Relaxed crystal structures

RbPrS2 (R-3m), relaxed in r2SCAN+rVV10:
{"group": "R-3m", "cell": {"a": 4.229, "c": 22.902}, "sites": [["Rb", "3a", 0, 0, 0], ["Pr", "3b", 0, 0, 0.5], ["S", "6c", 0, 0, 0.2339]]}

Rb2PrInCl6 (P21/c), relaxed in r2SCAN+rVV10:
{"group": "P2_1/n", "cell": {"a": 7.487, "b": 8.283, "c": 10.781, "beta": 94.14}, "sites": [["Pr", "2a", 0, 0, 0], ["In", "2d", 0, 0, 0.5], ["Rb", "4e", 0.539, 0.9146, 0.2451], ["Cl", "4e", 0.1358, 0.0554, 0.2405], ["Cl", "4e", 0.6971, 0.1722, 0.0505], ["Cl", "4e", 0.1634, 0.2822, 0.9293]]}

RbPrO2 (R-3m), relaxed in r2SCAN+rVV10:
{"group": "R-3m", "cell": {"a": 3.671, "c": 19.572}, "sites": [["Rb", "3a", 0, 0, 0], ["Pr", "3b", 0, 0, 0.5], ["O", "6c", 0, 0, 0.2284]]}

RbPrSiSe4 (P21), relaxed in r2SCAN+rVV10:
{"group": "P2_1", "cell": {"a": 6.747, "b": 7.002, "c": 9.256, "beta": 108.75}, "sites": [["Rb", "2a", 0.2681, 0.24, 0.0656], ["Pr", "2a", 0.2297, 0.2545, 0.5497], ["Si", "2a", 0.2088, 0.725, 0.3183], ["Se", "2a", 0.0076, 0.9926, 0.2848], ["Se", "2a", -0.0311, 0.4848, 0.2715], ["Se", "2a", 0.4024, 0.7271, 0.1615], ["Se", "2a", 0.4068, 0.6834, 0.5664]]}

RbPrSe4 (I4/mcm), relaxed in r2SCAN+rVV10:
{"group": "I4/mcm", "cell": {"a": 6.394, "c": 17.226}, "sites": [["Pr", "4a", 0, 0, 0.25], ["Rb", "4c", 0, 0, 0], ["Se", "16l", 0.1325, 0.6325, 0.1456]]}

RbPrSe4 (C2), relaxed in r2SCAN+rVV10:
{"group": "C2", "cell": {"a": 9.477, "b": 4.667, "c": 9.301, "beta": 115.78}, "sites": [["Pr", "2a", 0, 0.145, 0], ["Rb", "2b", 0, 0.9104, 0.5], ["Se", "4c", 0.1742, 0.4085, 0.8206], ["Se", "4c", 0.3628, 0.146, 0.7611]]}
